Relaxed structures: Pm-3m YZn(100) on R-3m LiCoO2(10-14)

5 cells of YZn(100) on 4 of LiCoO2(10-14), with [02-1] along [4-40-1]; the film is strained by +0.4% and −0.2% in the plane and −0.1% along its normal. The learned potential PET-MAD placed the film on the substrate, for up to three pairs of terminations. DFT then relaxed up to 6 Å on each side of the interface, with the rest of the substrate held and the rest of the film rigid, and the same atoms of each slab alone.

The interface (36 Co, 36 Li, 72 O, 20 Y and 20 Zn atoms), relaxed in r2SCAN+rVV10:
184
Lattice="5.6061 5.641 0 -5.6061 5.641 0 0 0 44.8" pbc="T T F"
Li 0.001 0.209 7.198
O -1.399 1.705 7.199
O 1.403 1.705 7.199
Li 0.001 5.85 7.198
Li 2.804 5.85 7.198
Li -2.802 5.85 7.198
O -1.399 7.346 7.199
O 1.403 7.346 7.199
Co -2.802 2.945 7.303
Co 0.001 2.945 7.303
Co 2.804 2.945 7.303
O -4.203 4.269 7.316
O -1.4 4.269 7.316
O 1.403 4.269 7.316
O 4.206 4.269 7.316
Co 0.001 8.586 7.303
O -2.803 3.083 9.129
O 0 3.083 9.129
O 2.803 3.083 9.129
O 0 8.724 9.129
Li -1.404 1.497 9.206
Li 1.399 1.497 9.206
Co -4.205 4.366 9.236
Co -1.401 4.366 9.236
Co 1.402 4.366 9.236
Co 4.205 4.366 9.236
Li -1.404 7.138 9.206
Li 1.399 7.138 9.206
O 0.001 0.011 9.331
O -2.802 5.653 9.331
O 0.001 5.652 9.331
O 2.804 5.652 9.331
Co 0 0.104 11.239
Li -2.803 2.925 11.239
Li 0 2.925 11.239
Li 2.803 2.925 11.239
O -4.205 4.445 11.162
O -1.401 4.445 11.162
O 1.401 4.445 11.162
O 4.205 4.445 11.162
Co -2.803 5.745 11.239
Co 0 5.745 11.239
Co 2.803 5.745 11.239
Li 0 8.566 11.239
O -4.205 7.046 11.316
O -1.401 7.046 11.316
O 1.402 7.046 11.316
O 4.205 7.046 11.316
O 0 0.197 13.151
Co -1.401 1.497 13.228
Co 1.401 1.497 13.228
Li -4.205 4.318 13.228
Li -1.401 4.318 13.228
Li 1.401 4.318 13.228
Li 4.205 4.318 13.228
O -2.803 5.838 13.151
O 0 5.838 13.151
O 2.803 5.838 13.151
Co -1.401 7.138 13.228
Co 1.401 7.138 13.228
O 0 2.798 13.304
O -2.803 8.439 13.304
O 0 8.439 13.304
O 2.803 8.439 13.304
O -1.401 1.59 15.139
O 1.401 1.59 15.139
O -1.401 7.231 15.139
O 1.402 7.231 15.139
Li 0 0.07 15.216
Co -2.803 2.89 15.216
Co 0 2.89 15.216
Co 2.803 2.89 15.216
Li -2.803 5.711 15.216
Li 0 5.711 15.216
Li 2.803 5.711 15.216
Co 0 8.531 15.216
O -1.401 4.191 15.293
O 1.401 4.191 15.293
O -1.401 9.832 15.293
O 1.401 9.832 15.293
O -2.803 2.983 17.127
O 0 2.983 17.127
O 2.803 2.983 17.127
O 0 8.623 17.127
Li -1.401 1.463 17.204
Li 1.401 1.462 17.204
Co -4.205 4.283 17.204
Co -1.401 4.283 17.204
Co 1.402 4.283 17.204
Co 4.205 4.283 17.204
Li -1.401 7.104 17.204
Li 1.401 7.104 17.204
O -2.803 5.583 17.281
O 0 5.584 17.281
O 2.803 5.583 17.281
O 0 11.225 17.281
O -4.194 4.375 19.088
O -1.402 4.378 19.11
O 1.396 4.373 19.108
O 4.2 4.37 19.084
Co 0.002 0.024 19.194
Li -2.747 2.794 19.168
Li -0.008 2.834 19.211
Li 2.748 2.794 19.17
Co -2.794 5.68 19.196
Co -0.003 5.668 19.216
Co 2.796 5.665 19.195
Li 0.009 8.468 19.207
O 4.206 6.945 19.291
O -4.208 6.954 19.286
O -1.393 6.968 19.318
O 1.397 6.957 19.314
Li -3.932 4.097 20.911
Li 3.981 4.074 20.894
O 0.003 0.095 21.101
O 2.796 5.711 21.114
O -2.794 5.752 21.109
O -0.003 5.755 21.147
Co 1.386 1.426 21.22
O -0.014 2.694 21.21
Li -1.367 4.136 21.226
Li 1.34 4.121 21.174
Co 4.208 7.035 21.219
Co -1.393 7.087 21.24
Co 1.407 7.055 21.225
O -2.82 8.35 21.209
O 2.82 8.317 21.191
O 0.018 8.413 21.251
Li 0.033 10.026 22.271
Li -2.843 5.651 22.946
Li 2.859 5.345 22.96
Li -0.057 5.514 23.11
O 1.355 1.493 23.169
O -1.388 7.128 23.243
O 1.46 7.057 23.204
O 4.183 7.058 23.185
Co -0.07 2.776 23.392
O -1.462 4.122 23.392
Co -2.827 8.43 23.428
Co 2.801 8.401 23.359
O 1.379 4.117 23.546
Co 0.109 8.317 23.579
O -4.158 4.221 23.666
O -1.275 9.704 23.712
Y 0.014 0.151 24.558
Y -2.292 4.303 25.396
Y 1.913 6.848 25.387
Y -1.401 7.937 25.513
Y 1.117 3.472 25.624
Zn -0.203 5.68 27.149
Zn -3.633 6.554 27.121
Zn -1.206 2.031 27.162
Zn 3.377 4.743 27.215
Zn 0.893 9.134 27.274
Y -2.343 4.458 28.909
Y 2.048 6.809 28.908
Y 0.984 3.395 28.964
Y 5.493 5.647 28.962
Y -1.332 7.911 28.958
Zn -1.272 2.26 30.68
Zn 3.213 4.516 30.68
Zn -0.15 5.644 30.68
Zn -3.514 6.773 30.68
Zn 0.971 9.029 30.68
Y 0.971 3.388 32.455
Y -2.393 4.516 32.455
Y 5.456 5.644 32.455
Y 2.092 6.772 32.455
Y -1.272 7.901 32.455
Zn -1.269 2.261 34.216
Zn 3.216 4.518 34.216
Zn -0.148 5.646 34.216
Zn -3.512 6.774 34.216
Zn 0.973 9.031 34.216
Y 0.969 3.383 36.007
Y -2.395 4.511 36.007
Y 5.454 5.639 36.007
Y 2.09 6.767 36.007
Y -1.273 7.896 36.007
Zn -1.27 2.255 37.605
Zn 3.215 4.511 37.605
Zn -0.149 5.64 37.605
Zn -3.512 6.768 37.605
Zn 0.972 9.024 37.605

The strained slab of Pm-3m YZn(100) alone (20 Y and 20 Zn atoms), relaxed in r2SCAN+rVV10:
40
Lattice="5.6061 5.641 0 -5.6061 5.641 0 0 0 25.6" pbc="T T F"
Y 0.987 3.369 6.814
Y -2.376 4.497 6.813
Y 5.472 5.625 6.814
Y 2.108 6.753 6.814
Y -1.255 7.881 6.814
Zn -1.255 2.241 8.393
Zn 3.23 4.497 8.393
Zn -0.134 5.625 8.394
Zn -3.498 6.753 8.393
Zn 0.988 9.01 8.392
Y 0.987 3.369 10.215
Y -2.377 4.497 10.215
Y 5.472 5.625 10.215
Y 2.109 6.753 10.215
Y -1.255 7.882 10.215
Zn -1.256 2.24 11.955
Zn 3.229 4.497 11.955
Zn -0.134 5.625 11.955
Zn -3.498 6.753 11.955
Zn 0.987 9.009 11.955
Y 0.987 3.369 13.73
Y -2.377 4.497 13.73
Y 5.472 5.625 13.73
Y 2.108 6.753 13.73
Y -1.256 7.881 13.73
Zn -1.253 2.242 15.491
Zn 3.232 4.498 15.491
Zn -0.132 5.627 15.491
Zn -3.496 6.755 15.491
Zn 0.989 9.011 15.491
Y 0.985 3.363 17.282
Y -2.379 4.492 17.282
Y 5.47 5.62 17.282
Y 2.106 6.748 17.282
Y -1.257 7.876 17.282
Zn -1.254 2.236 18.88
Zn 3.231 4.492 18.88
Zn -0.133 5.62 18.88
Zn -3.496 6.748 18.88
Zn 0.989 9.005 18.88

The interface (36 Co, 36 Li, 72 O, 20 Y and 20 Zn atoms), relaxed in r2SCAN+rVV10:
184
Lattice="5.6061 5.641 0 -5.6061 5.641 0 0 0 43.2" pbc="T T F"
Li 0.001 0.209 6.562
O -1.399 1.705 6.563
O 1.403 1.705 6.563
Li 0.001 5.85 6.562
Li 2.804 5.85 6.562
Li -2.802 5.85 6.562
O -1.399 7.346 6.563
O 1.403 7.346 6.563
Co -2.802 2.945 6.667
Co 0.001 2.945 6.667
Co 2.804 2.945 6.667
O -4.203 4.269 6.681
O -1.4 4.269 6.681
O 1.403 4.269 6.681
O 4.206 4.269 6.681
Co 0.001 8.586 6.667
O -2.803 3.083 8.493
O 0 3.083 8.493
O 2.803 3.083 8.493
O 0 8.724 8.493
Li -1.404 1.497 8.57
Li 1.399 1.497 8.57
Co -4.205 4.366 8.6
Co -1.401 4.366 8.6
Co 1.402 4.366 8.6
Co 4.205 4.366 8.6
Li -1.404 7.138 8.57
Li 1.399 7.138 8.57
O 0.001 0.011 8.696
O -2.802 5.653 8.696
O 0.001 5.652 8.696
O 2.804 5.652 8.696
O -4.205 4.445 10.527
O -1.401 4.445 10.527
O 1.401 4.445 10.527
O 4.205 4.445 10.527
Co 0 0.104 10.604
Li -2.803 2.925 10.604
Li 0 2.925 10.604
Li 2.803 2.925 10.604
Co -2.803 5.745 10.604
Co 0 5.745 10.604
Co 2.803 5.745 10.604
Li 0 8.566 10.604
O -4.205 7.046 10.681
O -1.401 7.046 10.681
O 1.402 7.046 10.681
O 4.205 7.046 10.681
O 0 0.197 12.515
O -2.803 5.838 12.515
O 0 5.838 12.515
O 2.803 5.838 12.515
Co -1.401 1.497 12.592
Co 1.401 1.497 12.592
Li -4.205 4.318 12.592
Li -1.401 4.318 12.592
Li 1.401 4.318 12.592
Li 4.205 4.318 12.592
Co -1.401 7.138 12.592
Co 1.401 7.138 12.592
O 0 2.798 12.669
O -2.803 8.439 12.669
O 0 8.439 12.669
O 2.803 8.439 12.669
O -1.401 1.59 14.503
O 1.401 1.59 14.503
O -1.401 7.231 14.503
O 1.402 7.231 14.503
Li 0 0.07 14.58
Co -2.803 2.89 14.58
Co 0 2.89 14.58
Co 2.803 2.89 14.58
Li -2.803 5.711 14.58
Li 0 5.711 14.58
Li 2.803 5.711 14.58
Co 0 8.531 14.58
O -1.401 4.191 14.657
O 1.401 4.191 14.657
O -1.401 9.832 14.657
O 1.401 9.832 14.657
O -2.803 2.983 16.491
O 0 2.983 16.491
O 2.803 2.983 16.491
O 0 8.623 16.491
Li -1.401 1.463 16.568
Li 1.401 1.462 16.568
Co -4.205 4.283 16.568
Co -1.401 4.283 16.568
Co 1.402 4.283 16.568
Co 4.205 4.283 16.568
O -2.803 5.583 16.645
O 0 5.584 16.645
O 2.803 5.583 16.645
Li -1.401 7.104 16.568
Li 1.401 7.104 16.568
O 0 11.225 16.645
Co -0.002 0.031 18.55
Li 2.799 2.837 18.546
O -4.202 4.377 18.471
O -1.4 4.38 18.476
O 1.4 4.376 18.476
O 4.202 4.374 18.469
Li -2.794 2.84 18.565
Li -0.014 2.849 18.551
Co -2.798 5.674 18.556
Co 0.001 5.677 18.564
Co 2.8 5.675 18.556
O -4.202 6.968 18.625
O 4.202 6.965 18.626
Li 0.009 8.472 18.56
O -1.399 6.973 18.652
O 1.401 6.973 18.654
Li -1.396 9.778 20.422
O -0.002 0.108 20.461
Co 1.402 1.425 20.521
Li -1.418 4.186 20.543
Li 1.394 4.171 20.523
O -2.803 5.763 20.467
O 0.005 5.769 20.474
O 2.803 5.755 20.463
Li 1.411 9.791 20.469
Co -1.412 1.432 20.556
O -0.008 2.71 20.588
Co -1.388 7.081 20.581
Co 1.404 7.081 20.575
O -2.789 8.365 20.646
O 0.007 8.387 20.646
O 2.794 8.368 20.631
Li 2.831 5.478 22.323
O 1.396 1.458 22.403
Li -2.799 5.535 22.389
Li 0.046 5.549 22.381
Li -0.118 11.091 22.357
O -1.406 1.471 22.454
O -1.385 7.135 22.508
O 1.414 7.128 22.507
Co -0.026 2.779 22.586
O -1.408 4.122 22.629
O 1.4 4.067 22.63
Co -2.81 8.401 22.701
Co 0.006 8.44 22.798
Co 2.831 8.416 22.753
O 1.409 9.735 23.025
O -1.447 9.761 23.016
Zn 1.015 1.164 24.266
Zn -1.341 4.644 24.525
Zn 1.902 6.686 24.468
Zn 1.097 3.713 24.595
Zn -0.812 7.214 24.645
Y 3.824 4.319 25.199
Y 1.459 9.483 25.211
Y -1.063 2.115 26.051
Y -3.031 6.816 26.514
Y 0.363 5.589 26.62
Zn -0.691 8.258 27.678
Zn 0.153 11.031 27.816
Zn -2.133 4.31 27.924
Zn 2.549 6.885 28.048
Zn 1.39 3.311 28.083
Y -0.874 2.226 29.715
Y 3.611 4.483 29.715
Y 0.247 5.611 29.715
Y -3.117 6.739 29.715
Y 1.368 8.995 29.715
Zn 1.368 3.354 31.49
Zn -1.995 4.483 31.49
Zn -5.359 5.611 31.49
Zn 2.489 6.739 31.49
Zn -0.874 7.867 31.49
Y -0.875 2.225 33.246
Y 3.61 4.481 33.246
Y 0.247 5.609 33.246
Y -3.117 6.738 33.246
Y 1.368 8.994 33.246
Zn 1.367 3.354 35.086
Zn -1.996 4.482 35.086
Zn -5.36 5.61 35.086
Zn 2.488 6.738 35.086
Zn -0.875 7.866 35.086
Y -0.877 2.219 36.715
Y 3.607 4.476 36.715
Y 0.244 5.604 36.715
Y -3.12 6.732 36.715
Y 1.365 8.989 36.715

The strained slab of Pm-3m YZn(100) alone (20 Y and 20 Zn atoms), relaxed in r2SCAN+rVV10:
40
Lattice="5.6061 5.641 0 -5.6061 5.641 0 0 0 25.6" pbc="T T F"
Zn 1.406 3.429 6.683
Zn -1.975 4.569 6.683
Zn -5.323 5.694 6.682
Zn 2.517 6.819 6.681
Zn -0.853 7.943 6.683
Y -0.847 2.308 8.349
Y 0.276 5.688 8.349
Y 3.642 4.565 8.35
Y -3.088 6.819 8.355
Y 1.393 9.074 8.35
Zn 1.397 3.436 10.142
Zn -1.967 4.564 10.141
Zn -5.33 5.694 10.142
Zn 2.517 6.822 10.141
Zn -0.845 7.948 10.141
Y -0.846 2.309 11.88
Y 3.639 4.565 11.88
Y 0.275 5.693 11.88
Y -3.088 6.822 11.88
Y 1.396 9.078 11.88
Zn 1.396 3.437 13.656
Zn -1.967 4.565 13.656
Zn -5.331 5.693 13.656
Zn 2.518 6.822 13.656
Zn -0.846 7.95 13.656
Y -0.846 2.307 15.411
Y 3.638 4.564 15.411
Y 0.275 5.692 15.411
Y -3.089 6.82 15.411
Y 1.396 9.077 15.411
Zn 1.395 3.436 17.251
Zn -1.968 4.564 17.251
Zn -5.332 5.693 17.251
Zn 2.517 6.821 17.251
Zn -0.847 7.949 17.251
Y -0.849 2.302 18.88
Y 3.636 4.558 18.88
Y 0.272 5.686 18.88
Y -3.092 6.815 18.88
Y 1.393 9.071 18.88
